Relaxed structures: LaScO3/Sr0.5Pb0.5Sn0.5Ge0.5O3 on LaScO3(001)

Each layer is strained to the substrate's lattice, and an alloy is one ordered cell. In a superlattice, the layers' middles were held while the interfaces relaxed.

Bulk Sr0.5Pb0.5Sn0.5Ge0.5O3, strained in its (001) plane, started from a⁻a⁻c⁻ tilts (Sr0.5Pb0.5Sn0.5Ge0.5O3), relaxed in r2SCAN:
{"group": "P-1", "cell": {"a": 5.733, "b": 5.733, "c": 7.699, "alpha": 90.01, "beta": 90.04, "gamma": 90.0}, "sites": [["Ge", "1b", 0, 0, 0.5], ["Ge", "1e", 0.5, 0.5, 0], ["O", "2i", 0.0534, 0.9995, 0.2615], ["O", "2i", 0.2447, 0.7613, 0.5284], ["O", "2i", 0.245, 0.2383, 0.5281], ["O", "2i", 0.2623, 0.2545, 0.9726], ["O", "2i", 0.2625, 0.7458, 0.9723], ["O", "2i", 0.4527, 0.5004, 0.2387], ["Pb", "2i", 0.0147, 0.4997, 0.75], ["Sn", "1a", 0, 0, 0], ["Sn", "1h", 0.5, 0.5, 0.5], ["Sr", "2i", 0.4978, 0, 0.2497]]}

A superlattice of the two layers (7 Ge, 11 La, 72 O, 6 Pb, 11 Sc, 6 Sn and 7 Sr atoms), relaxed in r2SCAN:
120
Lattice="5.733 0 0 0 5.733 0 -0.0178 -0.0008 47.2872" pbc="T T T"
Sc 0.038 5.644 0.013
Ge 2.835 2.853 0.088
O 4.134 1.425 0.389
O 4.275 4.169 0.423
O 0.443 0.154 2.026
La 5.696 2.675 1.973
O 2.431 2.918 1.97
La 2.855 5.594 1.986
O 4.601 3.992 3.642
O 4.003 1.134 3.659
Sc 5.707 0.002 4.042
Sc 2.893 2.871 4.033
O 1.155 1.724 4.413
O 1.723 4.59 4.384
La 2.811 0.23 6.055
O 3.418 2.693 6.06
La 0.054 3.091 6.057
O 5.178 5.552 6.068
O 1.182 1.691 7.674
O 1.684 4.558 7.674
Sc 0 0 8.098
Sc 2.866 2.866 8.098
O 4.049 1.175 8.521
O 4.551 4.042 8.521
O 0.564 0.175 10.122
La 5.678 2.637 10.122
O 2.303 3.042 10.122
La 2.922 5.503 10.122
O 4.049 1.175 11.723
O 4.551 4.042 11.723
Sc 0 0 12.146
Sc 2.866 2.866 12.146
O 1.182 1.691 12.57
O 1.684 4.558 12.57
La 2.811 0.23 14.171
O 3.43 2.691 14.171
La 0.055 3.096 14.171
O 5.169 5.558 14.171
O 1.18 1.694 15.764
O 1.681 4.56 15.772
Sc 5.726 0.007 16.192
Sc 2.868 2.867 16.197
O 4.041 1.174 16.62
O 4.548 4.049 16.634
O 0.549 0.187 18.207
La 5.676 2.649 18.245
O 2.324 3.025 18.215
La 2.91 5.507 18.237
O 4.03 1.178 19.859
O 4.548 4.025 19.911
Sc 0.023 -0.001 20.213
Sc 2.821 2.86 20.238
O 1.645 4.53 20.545
O 1.104 1.752 20.586
Sr 2.842 0.139 22.217
La 0.037 3.06 22.202
O 5.354 5.608 22.264
O 3.269 2.841 22.356
O 1.395 1.581 23.883
O 1.546 4.323 23.91
Sn 5.716 0.057 24.214
Ge 2.892 2.892 24.167
O 4.168 1.425 24.434
O 4.313 4.199 24.451
O 2.557 2.888 26.016
Pb 5.662 2.935 26.141
Sr 2.864 5.703 26.123
O 0.334 5.683 26.206
O 4.317 1.337 27.823
O 4.332 4.347 27.814
Ge 0.003 0.015 28.047
Sn 2.862 2.851 28.032
O 1.404 1.347 28.262
O 1.399 4.349 28.268
O 5.42 5.702 29.878
Pb 0.082 2.896 29.977
O 3.132 2.868 30.048
Sr 2.877 5.726 29.972
O 1.498 1.458 31.679
O 1.498 4.275 31.679
Sn -0.007 0 31.891
Ge 2.86 2.866 31.891
O 4.221 1.458 32.103
O 4.221 4.275 32.103
O 2.587 2.867 33.728
Sr 2.845 0 33.813
Pb 5.641 2.866 33.816
O 0.298 -0.001 33.904
O 4.32 1.367 35.522
O 4.32 4.365 35.523
Ge -0.01 0 35.74
Sn 2.857 2.866 35.74
O 1.394 1.367 35.957
O 1.394 4.365 35.958
O 5.416 0 37.576
Sr 2.869 0 37.667
Pb 0.073 2.866 37.664
O 3.127 2.866 37.752
O 1.497 1.458 39.393
O 1.483 4.274 39.377
Ge 2.859 2.886 39.603
Sn -0.013 5.719 39.597
O 4.24 1.488 39.812
O 4.187 4.315 39.794
O 2.589 2.877 41.443
Sr 2.842 0.035 41.53
Pb 5.658 2.76 41.53
O 0.283 0.107 41.624
O 4.336 1.444 43.245
O 4.294 4.434 43.252
Sn 2.865 2.915 43.475
Ge 5.711 5.698 43.465
O 1.406 1.43 43.685
O 1.412 4.423 43.66
O 5.449 0.107 45.281
Sr 2.859 0.028 45.392
Pb 0.06 2.683 45.357
O 3.166 2.876 45.506
O 1.434 1.562 47.157
O 1.586 4.323 47.213
